Relaxed structures: P4/nmm BaHI(001) on I-42d ZnGeP2(100)

5 cells of BaHI(001) on 2 of ZnGeP2(100), with [2-10] along [001]; the film is strained by +3.1% and +1.3% in the plane and −2.1% along its normal. The learned potential PET-MAD placed the film on the substrate, for up to three pairs of terminations. DFT then relaxed up to 6 Å on each side of the interface, with the rest of the substrate held and the rest of the film rigid, and the same atoms of each slab alone.

The interface (30 Ba, 36 Ge, 30 H, 30 I, 72 P and 36 Zn atoms), relaxed in r2SCAN+rVV10:
234
Lattice="0 10.6814 0 -10.8644 0 0 0 0 60.48" pbc="T T F"
P -9.922 2.16 6.827
P -4.49 2.16 6.827
P -6.081 3.75 6.919
P -0.649 3.75 6.919
Ge -8.098 2.897 8.241
Ge -2.666 2.897 8.241
Ge -10.425 5.463 8.288
Ge -4.993 5.463 8.288
Zn -10.578 0.52 8.355
Zn -5.146 0.52 8.355
Zn -8.696 7.295 8.549
Zn -3.264 7.295 8.549
P -6.939 1.32 9.546
P -1.507 1.32 9.546
P -6.71 6.573 9.527
P -1.278 6.573 9.527
P -9.55 9.345 9.468
P -4.118 9.345 9.468
P -9.395 4.04 9.797
P -3.962 4.04 9.797
Zn -5.456 2.621 10.916
Zn -0.024 2.621 10.916
Ge -5.514 8.049 10.87
Ge -0.082 8.049 10.87
Ge -8.182 10.638 10.918
Ge -2.75 10.638 10.918
Zn -8.076 5.4 11.067
Zn -2.644 5.4 11.067
P -9.502 1.303 12.297
P -4.069 1.303 12.297
P -6.759 3.991 12.342
P -1.327 3.991 12.342
P -9.567 6.748 12.29
P -4.135 6.748 12.29
P -6.811 9.352 12.269
P -1.379 9.352 12.269
Zn -5.432 0 13.656
Zn 0 0 13.656
Ge -8.148 2.67 13.656
Ge -2.716 2.67 13.656
Ge -5.432 5.341 13.656
Ge 0 5.341 13.656
Zn -8.148 8.011 13.656
Zn -2.716 8.011 13.656
P -6.813 1.335 15.014
P -1.381 1.335 15.014
P -9.506 4.005 14.991
P -4.074 4.005 14.991
P -6.767 6.676 15.014
P -1.335 6.676 15.014
P -9.506 9.346 15.037
P -4.074 9.346 15.037
Ge -8.148 0 16.372
Ge -2.716 0 16.372
Zn -5.432 2.67 16.372
Zn 0 2.67 16.372
Zn -8.148 5.341 16.372
Zn -2.716 5.341 16.372
Ge -5.432 8.011 16.372
Ge 0 8.011 16.372
P -9.484 1.335 17.73
P -4.051 1.335 17.73
P -9.529 6.676 17.73
P -4.097 6.676 17.73
P -6.79 9.346 17.707
P -1.358 9.346 17.707
P -6.79 4.005 17.753
P -1.358 4.005 17.753
Zn -5.432 0 19.088
Zn 0 0 19.088
Ge -8.148 2.67 19.088
Ge -2.716 2.67 19.088
Ge -5.432 5.341 19.088
Ge 0 5.341 19.088
Zn -8.148 8.011 19.088
Zn -2.716 8.011 19.088
P -6.813 1.335 20.446
P -1.381 1.335 20.446
P -9.506 4.005 20.423
P -4.074 4.005 20.423
P -6.767 6.676 20.446
P -1.335 6.676 20.446
P -9.506 9.346 20.469
P -4.074 9.346 20.469
Ge -8.148 0 21.804
Ge -2.716 0 21.804
Zn -5.432 2.67 21.804
Zn 0 2.67 21.804
Zn -8.148 5.341 21.804
Zn -2.716 5.341 21.804
Ge -5.432 8.011 21.804
Ge 0 8.011 21.804
P -6.79 9.346 23.139
P -1.358 9.346 23.139
P -9.484 1.335 23.162
P -4.051 1.335 23.162
P -6.79 4.005 23.185
P -1.358 4.005 23.185
P -9.529 6.676 23.162
P -4.097 6.676 23.162
Zn -5.432 0 24.52
Zn 0 0 24.52
Ge -8.148 2.67 24.52
Ge -2.716 2.67 24.52
Ge -5.432 5.341 24.52
Ge 0 5.341 24.52
Zn -8.148 8.011 24.52
Zn -2.716 8.011 24.52
P -9.544 3.986 25.839
P -4.109 3.988 25.834
P -6.805 1.298 25.893
P -1.357 1.303 25.885
P -6.718 6.749 25.891
P -1.289 6.755 25.898
P -9.485 9.357 25.912
P -4.034 9.364 25.927
Zn -8.225 5.41 27.097
Zn -2.81 5.425 27.1
Zn -10.851 2.621 27.272
Zn -5.414 2.625 27.252
Ge -10.771 8.062 27.319
Ge -5.339 8.054 27.306
Ge -8.127 10.633 27.281
Ge -2.651 10.638 27.29
P -6.906 4.035 28.365
P -1.488 4.047 28.361
P -9.397 1.311 28.648
P -3.93 1.333 28.618
P -9.554 6.592 28.645
P -4.152 6.582 28.664
P -6.755 9.327 28.714
P -1.296 9.346 28.764
Zn -7.597 7.321 29.693
Zn -2.178 7.32 29.656
Zn -5.693 0.451 29.767
Ge -0.437 5.509 29.809
Ge -8.192 2.87 29.898
Ge -2.793 2.916 29.91
Ge -5.888 5.479 29.856
Zn -0.172 0.389 30.006
P -10.214 3.779 31.144
P -4.811 3.778 31.216
P -6.362 2.09 31.264
P -0.937 2.236 31.269
I -9.847 10.162 32.825
I -5.584 8.311 33.142
I -1.332 6.248 33.396
I -3.455 1.654 33.614
I -7.719 4.269 33.646
Ba -0.167 2.955 34.526
Ba -6.698 0.831 34.574
Ba -4.502 5.088 34.646
Ba -8.853 7.288 34.756
Ba -2.345 9.32 34.776
H -1.126 0.771 35.925
H -8.9 1.833 35.86
H -2.317 4.008 35.93
H -7.795 9.423 35.926
H -5.594 2.945 35.981
H -10.003 5.123 35.974
H -6.638 6.26 36.015
H -3.465 7.228 35.985
H -0.135 8.357 35.982
H -4.558 10.362 36.004
Ba -3.425 1.879 37.222
Ba -7.77 4.037 37.214
Ba -1.262 6.138 37.243
Ba -5.603 8.311 37.295
Ba -9.925 10.467 37.319
I -6.683 0.826 38.519
I -0.164 2.963 38.519
I -4.51 5.099 38.519
I -8.856 7.235 38.519
I -2.337 9.371 38.519
I -3.422 1.895 40.946
I -7.768 4.031 40.946
I -1.249 6.167 40.946
I -5.595 8.303 40.946
I -9.941 10.44 40.946
Ba -6.682 0.827 42.208
Ba -0.164 2.963 42.208
Ba -4.51 5.099 42.208
Ba -8.855 7.235 42.208
Ba -2.337 9.372 42.208
H -1.249 0.826 43.501
H -8.856 1.896 43.506
H -5.595 2.962 43.501
H -2.338 4.033 43.506
H -9.941 5.098 43.501
H -6.683 6.169 43.506
H -3.422 7.235 43.501
H -0.165 8.305 43.506
H -7.768 9.371 43.501
H -4.511 10.442 43.506
Ba -3.424 1.896 44.8
Ba -7.769 4.032 44.8
Ba -1.251 6.168 44.8
Ba -5.596 8.305 44.8
Ba -9.942 10.441 44.8
I -6.683 0.826 46.06
I -0.164 2.963 46.06
I -4.51 5.099 46.06
I -8.856 7.235 46.06
I -2.337 9.371 46.06
I -3.422 1.895 48.488
I -7.768 4.031 48.488
I -1.249 6.167 48.488
I -5.595 8.303 48.488
I -9.941 10.44 48.488
Ba -6.675 0.828 49.723
Ba -0.156 2.965 49.723
Ba -4.502 5.101 49.723
Ba -8.848 7.237 49.723
Ba -2.329 9.373 49.723
H -1.244 0.825 51.001
H -8.848 1.894 51.005
H -5.59 2.961 51.001
H -2.33 4.031 51.005
H -9.936 5.097 51.001
H -6.676 6.167 51.005
H -3.417 7.234 51.001
H -0.157 8.303 51.005
H -7.763 9.37 51.001
H -4.503 10.44 51.005
Ba -3.42 1.897 52.259
Ba -7.765 4.033 52.259
Ba -1.247 6.169 52.259
Ba -5.593 8.305 52.259
Ba -9.938 10.442 52.259
I -6.68 0.825 53.624
I -0.161 2.962 53.624
I -4.507 5.098 53.624
I -8.853 7.234 53.624
I -2.334 9.37 53.624

The strained slab of P4/nmm BaHI(001) alone (30 Ba, 30 H and 30 I atoms), relaxed in r2SCAN+rVV10:
90
Lattice="0 10.6814 0 -10.8644 0 0 0 0 33.6" pbc="T T F"
I -3.406 1.891 6.687
I -7.753 4.026 6.686
I -1.234 6.163 6.689
I -5.58 8.299 6.687
I -9.926 10.435 6.688
Ba -6.667 0.823 8.019
Ba -0.148 2.958 8.02
Ba -4.494 5.094 8.02
Ba -8.838 7.229 8.02
Ba -2.32 9.367 8.019
H -1.233 0.821 9.281
H -8.839 1.889 9.284
H -5.58 2.958 9.281
H -2.321 4.026 9.285
H -9.924 5.093 9.282
H -6.668 6.162 9.284
H -3.407 7.23 9.281
H -0.148 8.299 9.284
H -7.752 9.366 9.281
H -4.494 10.436 9.284
Ba -3.406 1.889 10.547
Ba -7.753 4.025 10.549
Ba -1.233 6.162 10.546
Ba -5.579 8.299 10.547
Ba -9.924 10.434 10.546
I -6.664 0.82 11.808
I -0.145 2.957 11.808
I -4.491 5.093 11.808
I -8.837 7.229 11.808
I -2.318 9.365 11.808
I -3.403 1.889 14.236
I -7.749 4.025 14.236
I -1.23 6.161 14.236
I -5.576 8.297 14.236
I -9.922 10.434 14.236
Ba -6.663 0.821 15.497
Ba -0.145 2.957 15.497
Ba -4.49 5.093 15.497
Ba -8.836 7.229 15.497
Ba -2.317 9.366 15.497
H -1.23 0.82 16.79
H -8.837 1.89 16.795
H -5.575 2.956 16.79
H -2.318 4.027 16.795
H -9.921 5.092 16.79
H -6.664 6.163 16.795
H -3.403 7.229 16.79
H -0.146 8.299 16.795
H -7.748 9.365 16.79
H -4.491 10.435 16.795
Ba -3.404 1.89 18.089
Ba -7.75 4.026 18.089
Ba -1.232 6.162 18.089
Ba -5.577 8.299 18.089
Ba -9.923 10.435 18.089
I -6.664 0.82 19.349
I -0.145 2.957 19.349
I -4.491 5.093 19.349
I -8.837 7.229 19.349
I -2.318 9.365 19.349
I -3.403 1.889 21.777
I -7.749 4.025 21.777
I -1.23 6.161 21.777
I -5.576 8.297 21.777
I -9.922 10.434 21.777
Ba -6.656 0.822 23.012
Ba -0.137 2.958 23.012
Ba -4.483 5.095 23.012
Ba -8.829 7.231 23.012
Ba -2.31 9.367 23.012
H -1.225 0.819 24.29
H -8.829 1.888 24.294
H -5.571 2.955 24.29
H -2.31 4.025 24.294
H -9.917 5.091 24.29
H -6.656 6.161 24.294
H -3.398 7.227 24.29
H -0.138 8.297 24.294
H -7.744 9.364 24.29
H -4.483 10.433 24.294
Ba -3.401 1.89 25.548
Ba -7.746 4.027 25.548
Ba -1.228 6.163 25.548
Ba -5.573 8.299 25.548
Ba -9.919 10.436 25.548
I -6.661 0.819 26.913
I -0.142 2.955 26.913
I -4.488 5.092 26.913
I -8.834 7.228 26.913
I -2.315 9.364 26.913

The interface (30 Ba, 36 Ge, 30 H, 30 I, 72 P and 36 Zn atoms), relaxed in r2SCAN+rVV10:
234
Lattice="0 10.6814 0 -10.8644 0 0 0 0 60.48" pbc="T T F"
Ge -5.879 7.4 6.711
Ge -0.447 7.4 6.711
Zn -5.434 2.688 8.082
Zn -0.002 2.688 8.082
P -9.237 1.213 8.262
P -3.805 1.213 8.262
P -7.012 4.242 8.433
P -1.58 4.242 8.433
P -9.999 7.118 8.644
P -4.567 7.118 8.644
P -6.172 8.706 8.566
P -0.74 8.706 8.566
Zn -10.697 0.053 9.74
Zn -5.265 0.053 9.74
Ge -8.217 2.666 9.765
Ge -2.784 2.666 9.765
Zn -8.075 7.998 9.844
Zn -2.643 7.998 9.844
Ge -5.539 5.349 9.905
Ge -0.107 5.349 9.905
P -6.802 1.312 11.105
P -1.37 1.312 11.105
P -9.533 4.012 11.171
P -4.101 4.012 11.171
P -9.455 9.368 11.22
P -4.022 9.368 11.22
P -6.839 6.644 11.31
P -1.406 6.644 11.31
Ge -8.114 0.024 12.545
Ge -2.682 0.024 12.545
Zn -5.456 2.644 12.52
Zn -0.024 2.644 12.52
Ge -10.856 8.023 12.548
Ge -5.424 8.023 12.548
Zn -8.209 5.292 12.596
Zn -2.777 5.292 12.596
P -9.484 1.335 13.914
P -4.051 1.335 13.914
P -6.79 4.005 13.937
P -1.358 4.005 13.937
P -9.529 6.676 13.914
P -4.097 6.676 13.914
P -6.79 9.346 13.891
P -1.358 9.346 13.891
Zn -5.432 0 15.272
Zn 0 0 15.272
Ge -8.148 2.67 15.272
Ge -2.716 2.67 15.272
Ge -5.432 5.341 15.272
Ge 0 5.341 15.272
Zn -8.148 8.011 15.272
Zn -2.716 8.011 15.272
P -6.813 1.335 16.63
P -1.381 1.335 16.63
P -9.506 4.005 16.607
P -4.074 4.005 16.607
P -6.767 6.676 16.63
P -1.335 6.676 16.63
P -9.506 9.346 16.653
P -4.074 9.346 16.653
Ge -8.148 0 17.988
Ge -2.716 0 17.988
Zn -5.432 2.67 17.988
Zn 0 2.67 17.988
Zn -8.148 5.341 17.988
Zn -2.716 5.341 17.988
Ge -5.432 8.011 17.988
Ge 0 8.011 17.988
P -9.484 1.335 19.346
P -4.051 1.335 19.346
P -9.529 6.676 19.346
P -4.097 6.676 19.346
P -6.79 9.346 19.323
P -1.358 9.346 19.323
P -6.79 4.005 19.369
P -1.358 4.005 19.369
Zn -5.432 0 20.704
Zn 0 0 20.704
Ge -8.148 2.67 20.704
Ge -2.716 2.67 20.704
Ge -5.432 5.341 20.704
Ge 0 5.341 20.704
Zn -8.148 8.011 20.704
Zn -2.716 8.011 20.704
P -9.506 4.005 22.039
P -4.074 4.005 22.039
P -6.813 1.335 22.062
P -1.381 1.335 22.062
P -6.767 6.676 22.062
P -1.335 6.676 22.062
P -9.506 9.346 22.085
P -4.074 9.346 22.085
Ge -8.148 0 23.42
Ge -2.716 0 23.42
Zn -5.432 2.67 23.42
Zn 0 2.67 23.42
Zn -8.148 5.341 23.42
Zn -2.716 5.341 23.42
Ge -5.432 8.011 23.42
Ge 0 8.011 23.42
P -9.484 1.335 24.778
P -4.051 1.335 24.778
P -6.79 4.005 24.801
P -1.358 4.005 24.801
P -9.529 6.676 24.778
P -4.097 6.676 24.778
P -6.79 9.346 24.756
P -1.358 9.346 24.756
Zn -0.045 0.05 26.134
Ge -2.681 2.643 26.133
Ge -5.42 5.322 26.125
Zn -2.711 7.995 26.132
Zn -8.232 8.092 26.067
Zn -5.452 0.02 26.152
Ge -8.136 2.668 26.172
Ge -10.86 5.32 26.158
P -6.835 6.73 27.309
P -9.515 3.987 27.547
P -4.025 3.963 27.463
P -1.359 6.647 27.512
P -4.072 9.336 27.475
P -9.542 9.403 27.469
P -6.804 1.348 27.559
P -1.384 1.34 27.567
Ge -5.53 8.005 28.696
Zn -8.154 5.481 28.774
Ge -0.043 8.08 28.788
Ge -8.227 0.026 28.891
Zn -5.263 2.556 28.916
Zn -2.61 5.205 28.913
Ge -2.775 10.663 28.903
Zn -10.789 2.569 29.019
P -6.21 4.614 29.908
P -4.622 6.189 29.948
P -6.996 9.105 30.139
P -1.545 9.144 30.219
P -9.462 6.938 30.282
P -9.206 1.449 30.437
P -3.806 1.418 30.427
P -1.554 3.802 30.593
Zn -5.442 10.638 30.59
Ge -0.075 5.341 30.667
Zn -0.037 0.047 30.85
Ge -6.056 5.873 31.766
I -1.004 0.765 33.525
I -9.646 5 33.514
I -5.363 2.988 33.614
I -3.117 7.229 33.624
I -7.534 9.307 33.739
Ba -8.603 1.834 34.813
Ba -2.089 3.999 34.782
Ba -10.771 8.254 34.899
Ba -4.252 10.403 34.885
Ba -6.427 6.155 35.068
H -6.422 0.812 36.148
H -3.14 1.856 36.106
H -10.789 2.916 36.098
H -0.962 6.091 36.122
H -7.574 3.973 36.162
H -4.215 5.052 36.18
H -8.662 7.155 36.192
H -5.307 8.299 36.208
H -2.064 9.366 36.154
H -9.728 10.421 36.15
Ba -5.337 2.919 37.427
Ba -3.139 7.198 37.432
Ba -7.529 9.358 37.438
Ba -0.995 0.802 37.455
Ba -9.718 5.028 37.476
I -8.603 1.856 38.695
I -2.084 3.992 38.695
I -6.43 6.129 38.695
I -10.776 8.265 38.695
I -4.257 10.401 38.695
I -0.997 0.788 41.122
I -5.343 2.925 41.122
I -9.688 5.061 41.122
I -3.17 7.197 41.122
I -7.515 9.333 41.122
Ba -8.603 1.856 42.384
Ba -2.084 3.993 42.384
Ba -6.43 6.129 42.384
Ba -10.775 8.265 42.384
Ba -4.257 10.402 42.384
H -6.431 0.79 43.682
H -3.169 1.856 43.677
H -10.776 2.926 43.682
H -7.515 3.992 43.677
H -4.258 5.062 43.682
H -0.996 6.128 43.677
H -8.604 7.199 43.682
H -5.342 8.265 43.677
H -2.085 9.335 43.682
H -9.688 10.401 43.677
Ba -0.998 0.789 44.975
Ba -5.344 2.926 44.975
Ba -9.69 5.062 44.975
Ba -3.171 7.198 44.975
Ba -7.517 9.335 44.975
I -8.603 1.856 46.236
I -2.084 3.992 46.236
I -6.43 6.129 46.236
I -10.776 8.265 46.236
I -4.257 10.401 46.236
I -0.997 0.788 48.664
I -5.343 2.925 48.664
I -9.688 5.061 48.664
I -3.17 7.197 48.664
I -7.515 9.333 48.664
Ba -8.595 1.858 49.899
Ba -2.076 3.994 49.899
Ba -6.422 6.131 49.899
Ba -10.768 8.267 49.899
Ba -4.249 10.403 49.899
H -6.423 0.788 51.181
H -3.164 1.855 51.177
H -10.768 2.924 51.181
H -7.51 3.991 51.177
H -4.25 5.061 51.181
H -0.992 6.127 51.177
H -8.596 7.197 51.181
H -5.337 8.263 51.177
H -2.077 9.333 51.181
H -9.683 10.4 51.177
Ba -0.994 0.79 52.435
Ba -5.34 2.926 52.435
Ba -9.686 5.063 52.435
Ba -3.167 7.199 52.435
Ba -7.513 9.335 52.435
I -8.6 1.855 53.8
I -2.082 3.991 53.8
I -6.427 6.128 53.8
I -10.773 8.264 53.8
I -4.254 10.4 53.8
